Relaxed structures: Ba4SrAu2O8

In Ba4SrAu2O8, a fraction x of the O atoms was replaced by S. Every composition used one cell of 15 atoms with 8 of these sites, and the atoms and the lattice relaxed.

Ba4SrAu2O8 (I4/mmm), relaxed in LDA (SIESTA):
{"group": "I4/mmm", "cell": {"a": 8.413, "c": 6.825}, "sites": [["Au", "4d", 0, 0.5, 0.25], ["Ba", "8h", 0.2231, 0.2231, 0.5], ["O", "16n", 0, 0.258, 0.2292], ["Sr", "2a", 0, 0, 0]]}

Ba4SrAu2S2O6 (C2/m), unstable to distortion according to a learned potential, relaxed in PBEsol (our DFT code):
{"group": "C2/m", "cell": {"a": 10.078, "b": 10.052, "c": 7.462, "beta": 127.38}, "sites": [["Au", "4i", 0.0301, 0.5, 0.7854], ["Ba", "8j", 0.2374, 0.2068, 0.7499], ["O", "4i", 0.2203, 0, 0.9559], ["O", "8j", 0.0259, 0.2976, 0.8015], ["S", "4i", 0.247, 0.5, 0.5354], ["Sr", "2a", 0, 0, 0]]}

Ba4SrAu2S4O4 (Immm), unstable to distortion according to a learned potential, relaxed in PBEsol (our DFT code):
{"group": "Immm", "cell": {"a": 7.54, "b": 8.776, "c": 10.029}, "sites": [["Au", "4f", 0.2445, 0.5, 0], ["Ba", "8l", 0, 0.2854, 0.2595], ["O", "8m", 0.2416, 0.5, 0.2049], ["S", "8n", 0.2472, 0.2341, 0], ["Sr", "2a", 0, 0, 0]]}

Ba4SrAu2S4O4 (Immm), unstable to distortion according to a learned potential, relaxed in LDA (SIESTA):
{"group": "Immm", "cell": {"a": 7.432, "b": 8.544, "c": 10.003}, "sites": [["Au", "4f", 0.243, 0, 0.5], ["Ba", "8l", 0, 0.2783, 0.258], ["O", "8m", 0.2447, 0, 0.2934], ["S", "8n", 0.2452, 0.2731, 0.5], ["Sr", "2a", 0, 0, 0]]}

Ba4SrAu2S7O (Cm), relaxed in PBEsol (our DFT code):
{"group": "Cm", "cell": {"a": 12.633, "b": 9.533, "c": 7.986, "beta": 127.54}, "sites": [["Au", "2a", 0.0033, 0.5, 0.2397], ["Au", "2a", 0.4988, 0, 0.7491], ["Ba", "4b", 0.2289, 0.2327, 0.7333], ["Ba", "4b", 0.2683, 0.2908, 0.2858], ["O", "2a", 0.2066, 0.5, 0.4115], ["S", "2a", 0.2369, 0.5, 0.9588], ["S", "2a", 0.2632, 0, 0.5026], ["S", "2a", 0.2687, 0, 0.0391], ["S", "4b", 0.0006, 0.2508, 0.2411], ["S", "4b", 0.4987, 0.2505, 0.7688], ["Sr", "2a", 0.0294, 0, 0.0412]]}

Ba4SrAu2S8 (I4/mmm), relaxed in PBEsol (our DFT code):
{"group": "I4/mmm", "cell": {"a": 9.842, "c": 8.064}, "sites": [["Au", "4d", 0, 0.5, 0.25], ["Ba", "8h", 0.2288, 0.2288, 0.5], ["S", "16n", 0, 0.2578, 0.2347], ["Sr", "2a", 0, 0, 0]]}

Ba4SrAu2S8 (I4/mmm), relaxed in r2SCAN+D4 (our DFT code):
{"group": "I4/mmm", "cell": {"a": 9.956, "c": 8.135}, "sites": [["Au", "4d", 0, 0.5, 0.25], ["Ba", "8h", 0.2286, 0.2286, 0.5], ["S", "16n", 0, 0.2591, 0.2347], ["Sr", "2a", 0, 0, 0]]}

Ba4SrAu2S8 (I4/mmm), relaxed in LDA (SIESTA):
{"group": "I4/mmm", "cell": {"a": 9.769, "c": 7.979}, "sites": [["Au", "4d", 0, 0.5, 0.25], ["Ba", "8h", 0.229, 0.229, 0.5], ["S", "16n", 0, 0.2543, 0.2335], ["Sr", "2a", 0, 0, 0]]}
